Relaxed structures from a DFT study of these cases:
- MoCl5 adsorbed on a full inhibitor layer of (dimethylamino)trimethylsilane (bound by SiMe3(NMe2) → SiC5H14N* + ½ H2; 1.8 per nm²) on bare Pt(111)
- the reaction MoCl5 → MoCl4* + Cl* at a full inhibitor layer of (dimethylamino)trimethylsilane (bound by SiMe3(NMe2) → SiC5H14N* + ½ H2; 1.8 per nm²) on bare Pt(111)
- MoCl5 adsorbed on a full inhibitor layer of (dimethylamino)trimethylsilane (bound by SiMe3(NMe2) → SiC5H14N* + ½ H2; 1.8 per nm²), less one molecule per cell, on bare Pt(111)
- the reaction MoCl5 → MoCl4* + Cl* at a full inhibitor layer of (dimethylamino)trimethylsilane (bound by SiMe3(NMe2) → SiC5H14N* + ½ H2; 1.8 per nm²), less one molecule per cell, on bare Pt(111)

They can include metastable forms and reference structures, such as a clean host or a free molecule. Learned potentials proposed many of the starting structures, and made any amorphous part.

A slab (C10H28N2Pt100Si2), relaxed in r2SCAN+rVV10 with the first 50 atoms held:
142
Lattice="13.878 0 0 -6.939 12.0187 0 0 0 25" pbc="T T F"
Pt 0 1.602 6
Pt 2.776 1.602 6
Pt 5.551 1.602 6
Pt 8.327 1.602 6
Pt 11.102 1.602 6
Pt -1.388 4.006 6
Pt 1.388 4.006 6
Pt 4.163 4.006 6
Pt 6.939 4.006 6
Pt 9.715 4.006 6
Pt -2.776 6.41 6
Pt 0 6.41 6
Pt 2.776 6.41 6
Pt 5.551 6.41 6
Pt 8.327 6.41 6
Pt -4.163 8.814 6
Pt -1.388 8.814 6
Pt 1.388 8.814 6
Pt 4.163 8.814 6
Pt 6.939 8.814 6
Pt -5.551 11.217 6
Pt -2.776 11.217 6
Pt 0 11.217 6
Pt 2.776 11.217 6
Pt 5.551 11.217 6
Pt 1.388 0.801 8.266
Pt 4.163 0.801 8.266
Pt 6.939 0.801 8.266
Pt 9.715 0.801 8.266
Pt 12.49 0.801 8.266
Pt 0 3.205 8.266
Pt 2.776 3.205 8.266
Pt 5.551 3.205 8.266
Pt 8.327 3.205 8.266
Pt 11.102 3.205 8.266
Pt -1.388 5.609 8.266
Pt 1.388 5.609 8.266
Pt 4.163 5.609 8.266
Pt 6.939 5.609 8.266
Pt 9.715 5.609 8.266
Pt -2.776 8.012 8.266
Pt 0 8.012 8.266
Pt 2.776 8.012 8.266
Pt 5.551 8.012 8.266
Pt 8.327 8.012 8.266
Pt -4.163 10.416 8.266
Pt -1.388 10.416 8.266
Pt 1.388 10.416 8.266
Pt 4.163 10.416 8.266
Pt 6.939 10.416 8.266
Pt 0.009 0.027 10.525
Pt 2.783 0.007 10.49
Pt -1.372 2.388 10.533
Pt 4.162 2.394 10.489
Pt 6.953 2.405 10.493
Pt 9.722 2.399 10.489
Pt -2.758 4.798 10.495
Pt 2.748 4.78 10.546
Pt 5.545 4.803 10.495
Pt 8.334 4.811 10.504
Pt -1.383 7.206 10.485
Pt 1.396 7.219 10.489
Pt 4.171 7.205 10.492
Pt 6.945 7.207 10.507
Pt 9.714 7.204 10.505
Pt -5.549 9.62 10.502
Pt -2.78 9.607 10.496
Pt 2.792 9.629 10.542
Pt 5.567 9.616 10.499
Pt -1.351 12.001 10.546
Pt 4.15 12.007 10.527
Pt 1.369 2.416 10.603
Pt 0.023 4.788 10.552
Pt 0.007 9.634 10.554
Pt 1.391 11.988 10.598
Pt 2.803 1.576 12.772
Pt 5.56 1.618 12.756
Pt 8.343 1.628 12.765
Pt 11.101 1.613 12.761
Pt -1.415 4.012 12.773
Pt 4.199 4.004 12.769
Pt 6.955 4.015 12.784
Pt 9.715 4.015 12.785
Pt -2.779 6.405 12.785
Pt -0.006 6.423 12.751
Pt 2.806 6.411 12.758
Pt 5.572 6.399 12.79
Pt 8.334 6.407 12.798
Pt -4.16 8.797 12.789
Pt -1.398 8.79 12.764
Pt 1.416 8.785 12.767
Pt 4.197 8.789 12.783
Pt 6.957 8.795 12.793
Pt -5.536 11.191 12.779
Pt -2.782 11.2 12.762
Pt 5.583 11.191 12.757
Pt -0.01 1.572 12.971
Pt 1.401 3.99 13.005
Pt 0.019 11.212 13.002
Pt 2.824 11.212 12.969
C -0.189 1.517 15.02
C 2.957 11.322 15.019
H 3.419 1.677 15.083
H 0.288 5.923 15.145
H 1.008 8.285 15.077
H 5.842 1.105 15.153
N 1.364 4.098 15.194
N -0.057 11.278 15.194
H 10.042 0.357 15.283
H -0.184 0.465 15.332
H 12.705 1.925 15.278
H 2.684 5.746 15.315
H 3.862 10.784 15.329
H -2.144 10.962 15.316
H 7.593 1.257 15.368
H 3.48 4.166 15.363
H -0.722 4.483 15.359
H -1.176 9.48 15.355
C 6.717 0.665 15.644
C 0.228 4.946 15.638
C 2.608 4.725 15.704
C -1.223 10.513 15.701
Si 1.156 2.416 15.912
Si 1.503 10.612 15.909
C 2.81 1.564 15.989
C 1.409 8.754 15.985
H 2.64 0.491 16.126
H 2.421 8.362 16.125
H 6.569 0.694 16.729
H 0.272 5.09 16.723
H 3.394 1.932 16.838
H 2.588 4.759 16.801
H 0.794 8.434 16.831
H -1.24 10.542 16.798
C 0.611 2.646 17.695
C 1.578 11.197 17.693
H 8.702 0.249 17.783
H -0.408 3.026 17.784
H 0.635 1.662 18.172
H 2.416 10.68 18.17
H 1.274 3.296 18.271
H 0.682 10.951 18.268

A slab (C10Cl5H28MoN2Pt100Si2, net moment 0.1 μB), relaxed in r2SCAN+rVV10 with the first 50 atoms held:
148
Lattice="13.878 0 0 -6.939 12.0187 0 0 0 25" pbc="T T F"
Pt 0 1.602 6
Pt 2.776 1.602 6
Pt 5.551 1.602 6
Pt 8.327 1.602 6
Pt 11.102 1.602 6
Pt -1.388 4.006 6
Pt 1.388 4.006 6
Pt 4.163 4.006 6
Pt 6.939 4.006 6
Pt 9.715 4.006 6
Pt -2.776 6.41 6
Pt 0 6.41 6
Pt 2.776 6.41 6
Pt 5.551 6.41 6
Pt 8.327 6.41 6
Pt -4.163 8.814 6
Pt -1.388 8.814 6
Pt 1.388 8.814 6
Pt 4.163 8.814 6
Pt 6.939 8.814 6
Pt -5.551 11.217 6
Pt -2.776 11.217 6
Pt 0 11.217 6
Pt 2.776 11.217 6
Pt 5.551 11.217 6
Pt 1.388 0.801 8.266
Pt 4.163 0.801 8.266
Pt 6.939 0.801 8.266
Pt 9.715 0.801 8.266
Pt 12.49 0.801 8.266
Pt 0 3.205 8.266
Pt 2.776 3.205 8.266
Pt 5.551 3.205 8.266
Pt 8.327 3.205 8.266
Pt 11.102 3.205 8.266
Pt -1.388 5.609 8.266
Pt 1.388 5.609 8.266
Pt 4.163 5.609 8.266
Pt 6.939 5.609 8.266
Pt 9.715 5.609 8.266
Pt -2.776 8.012 8.266
Pt 0 8.012 8.266
Pt 2.776 8.012 8.266
Pt 5.551 8.012 8.266
Pt 8.327 8.012 8.266
Pt -4.163 10.416 8.266
Pt -1.388 10.416 8.266
Pt 1.388 10.416 8.266
Pt 4.163 10.416 8.266
Pt 6.939 10.416 8.266
Pt -0.006 0.031 10.527
Pt 2.781 0.01 10.482
Pt 4.17 2.379 10.485
Pt 6.959 2.416 10.532
Pt 9.722 2.4 10.496
Pt 12.491 2.386 10.525
Pt -2.772 4.804 10.543
Pt 0.02 4.78 10.544
Pt 2.754 4.774 10.526
Pt 5.563 4.789 10.505
Pt 8.323 4.809 10.523
Pt -1.408 7.178 10.497
Pt 1.385 7.214 10.473
Pt 4.175 7.187 10.468
Pt 9.722 7.189 10.531
Pt -5.554 9.63 10.494
Pt -2.776 9.611 10.472
Pt 0.015 9.636 10.522
Pt 2.782 9.622 10.514
Pt 5.568 9.608 10.499
Pt -1.335 12.005 10.537
Pt 1.369 2.416 10.6
Pt 6.969 7.233 10.563
Pt 1.404 11.995 10.605
Pt 4.164 11.987 10.569
Pt 0.022 6.404 12.739
Pt 4.135 8.747 12.723
Pt -4.15 8.837 12.738
Pt -1.376 8.811 12.699
Pt -5.491 11.25 12.736
Pt 2.811 1.587 12.784
Pt 5.549 1.582 12.773
Pt 8.342 1.583 12.8
Pt 11.071 1.618 12.784
Pt -1.385 3.981 12.776
Pt 4.16 3.974 12.755
Pt 9.701 3.973 12.838
Pt 2.776 6.387 12.753
Pt 5.505 6.362 12.776
Pt 6.937 8.707 12.816
Pt 1.392 8.76 12.759
Pt -2.76 11.208 12.755
Pt 5.496 11.221 12.784
Pt 6.912 3.962 12.865
Pt -2.754 6.39 12.91
Pt 8.307 6.387 12.857
Pt -0.016 1.593 12.954
Pt 1.403 3.981 13.005
Pt 0.013 11.205 13.009
Pt 2.769 11.163 12.988
Cl 6.54 10.074 14.754
C -0.254 1.634 14.999
Mo 9.288 5.68 14.996
C 2.922 10.811 15.009
H 3.346 1.653 15.117
H 0.455 6.022 15.124
H -1.46 9.436 15.079
H -1.217 2.111 15.218
N 1.416 4.135 15.188
Cl 7.195 4.316 15.232
H 3.066 9.735 15.16
N -0.114 11.06 15.191
H -0.319 0.597 15.346
H 8.451 1.844 15.314
H 3.538 4.075 15.328
H 2.836 5.701 15.301
Cl -2.592 6.989 15.317
H 0.243 8.966 15.297
H -2.133 11.664 15.303
H 5.976 0.981 15.381
H -0.643 4.65 15.387
H 3.837 11.305 15.36
C 0.34 5.057 15.632
C -0.523 9.689 15.584
C 2.704 4.682 15.682
C -1.164 11.977 15.702
Si 1.108 2.472 15.92
Cl 10.508 3.931 15.941
C 2.715 1.54 16.008
Si 1.5 11.467 15.987
H 2.492 0.474 16.109
C 8.531 1.268 16.242
Cl 8.277 7.069 16.513
H 9.518 1.491 16.655
H 0.408 5.216 16.713
H -0.693 9.644 16.664
H 2.704 4.708 16.778
H -1.198 11.932 16.798
H 7.786 1.651 16.941
H 3.301 1.855 16.877
H 1.534 9.555 17.623
C 0.53 2.742 17.682
H -0.465 3.187 17.735
C 1.505 10.645 17.672
H 0.478 1.76 18.162
H 2.413 10.972 18.186
H 1.216 3.352 18.274
H 0.659 10.94 18.298

A slab (C10Cl5H28MoN2Pt100Si2, net moment 1.3 μB), relaxed in r2SCAN+rVV10 with the first 50 atoms held:
148
Lattice="13.878 0 0 -6.939 12.0187 0 0 0 25" pbc="T T F"
Pt 0 1.602 6
Pt 2.776 1.602 6
Pt 5.551 1.602 6
Pt 8.327 1.602 6
Pt 11.102 1.602 6
Pt -1.388 4.006 6
Pt 1.388 4.006 6
Pt 4.163 4.006 6
Pt 6.939 4.006 6
Pt 9.715 4.006 6
Pt -2.776 6.41 6
Pt 0 6.41 6
Pt 2.776 6.41 6
Pt 5.551 6.41 6
Pt 8.327 6.41 6
Pt -4.163 8.814 6
Pt -1.388 8.814 6
Pt 1.388 8.814 6
Pt 4.163 8.814 6
Pt 6.939 8.814 6
Pt -5.551 11.217 6
Pt -2.776 11.217 6
Pt 0 11.217 6
Pt 2.776 11.217 6
Pt 5.551 11.217 6
Pt 1.388 0.801 8.266
Pt 4.163 0.801 8.266
Pt 6.939 0.801 8.266
Pt 9.715 0.801 8.266
Pt 12.49 0.801 8.266
Pt 0 3.205 8.266
Pt 2.776 3.205 8.266
Pt 5.551 3.205 8.266
Pt 8.327 3.205 8.266
Pt 11.102 3.205 8.266
Pt -1.388 5.609 8.266
Pt 1.388 5.609 8.266
Pt 4.163 5.609 8.266
Pt 6.939 5.609 8.266
Pt 9.715 5.609 8.266
Pt -2.776 8.012 8.266
Pt 0 8.012 8.266
Pt 2.776 8.012 8.266
Pt 5.551 8.012 8.266
Pt 8.327 8.012 8.266
Pt -4.163 10.416 8.266
Pt -1.388 10.416 8.266
Pt 1.388 10.416 8.266
Pt 4.163 10.416 8.266
Pt 6.939 10.416 8.266
Pt -0.004 0.028 10.525
Pt 2.779 0.007 10.48
Pt 4.158 2.386 10.479
Pt 6.949 2.423 10.514
Pt 9.719 2.406 10.483
Pt 12.494 2.391 10.521
Pt 0.019 4.793 10.545
Pt 2.744 4.786 10.521
Pt 5.553 4.799 10.5
Pt 8.314 4.814 10.547
Pt 11.103 4.803 10.522
Pt -1.404 7.194 10.49
Pt 1.386 7.233 10.475
Pt 4.174 7.2 10.473
Pt 9.71 7.183 10.538
Pt -5.553 9.621 10.499
Pt -2.781 9.605 10.482
Pt 0.009 9.643 10.537
Pt 2.783 9.633 10.529
Pt 5.575 9.604 10.506
Pt -1.343 12.001 10.532
Pt 1.362 2.419 10.594
Pt 6.971 7.229 10.585
Pt 1.402 11.998 10.58
Pt 4.172 11.987 10.561
Pt 5.521 1.584 12.748
Pt 4.132 3.985 12.745
Pt 0.017 6.424 12.741
Pt 2.766 6.402 12.75
Pt -1.375 8.82 12.738
Pt 4.125 8.771 12.742
Pt -5.501 11.236 12.732
Pt 2.785 1.588 12.777
Pt 8.331 1.593 12.755
Pt 11.07 1.635 12.765
Pt -1.408 4 12.762
Pt 9.699 3.99 12.841
Pt -2.739 6.428 12.842
Pt 5.489 6.37 12.778
Pt 6.937 8.693 12.834
Pt -4.152 8.819 12.751
Pt 1.388 8.79 12.774
Pt -2.776 11.208 12.757
Pt 5.499 11.217 12.786
Pt -0.026 1.592 12.949
Pt 6.885 3.963 12.852
Pt 8.318 6.37 12.939
Pt 1.375 3.991 13.001
Pt -0.005 11.214 13.005
Pt 2.769 11.209 12.983
Cl 6.506 10.044 14.774
C -0.245 1.603 14.996
C 2.909 11.333 15.029
H 5.818 1.111 15.136
H 3.364 1.649 15.077
H 0.305 5.956 15.125
H 1.001 8.291 15.077
H 12.669 2.073 15.23
N 1.367 4.121 15.185
Mo 8.899 5.405 15.17
Cl -2.828 6.595 15.246
N -0.094 11.276 15.193
H 9.983 0.372 15.287
H -0.306 0.563 15.333
Cl 6.788 4.149 15.258
H 2.715 5.748 15.303
H -1.215 9.475 15.349
H 3.82 10.806 15.338
H -2.183 10.959 15.307
H 7.569 1.252 15.383
H 3.487 4.154 15.352
H -0.716 4.527 15.372
C 6.684 0.665 15.638
C 0.242 4.984 15.627
C 2.623 4.728 15.689
C -1.262 10.51 15.692
Si 1.12 2.446 15.91
Cl 9.993 3.49 15.945
Si 1.463 10.617 15.929
C 2.752 1.553 15.984
C 1.378 8.759 15.997
H 2.556 0.486 16.127
H 2.389 8.374 16.161
H 6.52 0.697 16.72
H 0.297 5.142 16.709
Cl 8.066 6.876 16.71
H 3.348 1.911 16.829
H 2.605 4.762 16.786
H 0.744 8.429 16.826
H -1.284 10.537 16.789
C 0.561 2.686 17.683
C 1.533 11.217 17.703
H 8.652 0.272 17.778
H -0.454 3.081 17.755
H 0.565 1.702 18.162
H 2.374 10.71 18.185
H 1.227 3.327 18.264
H 0.639 10.972 18.28
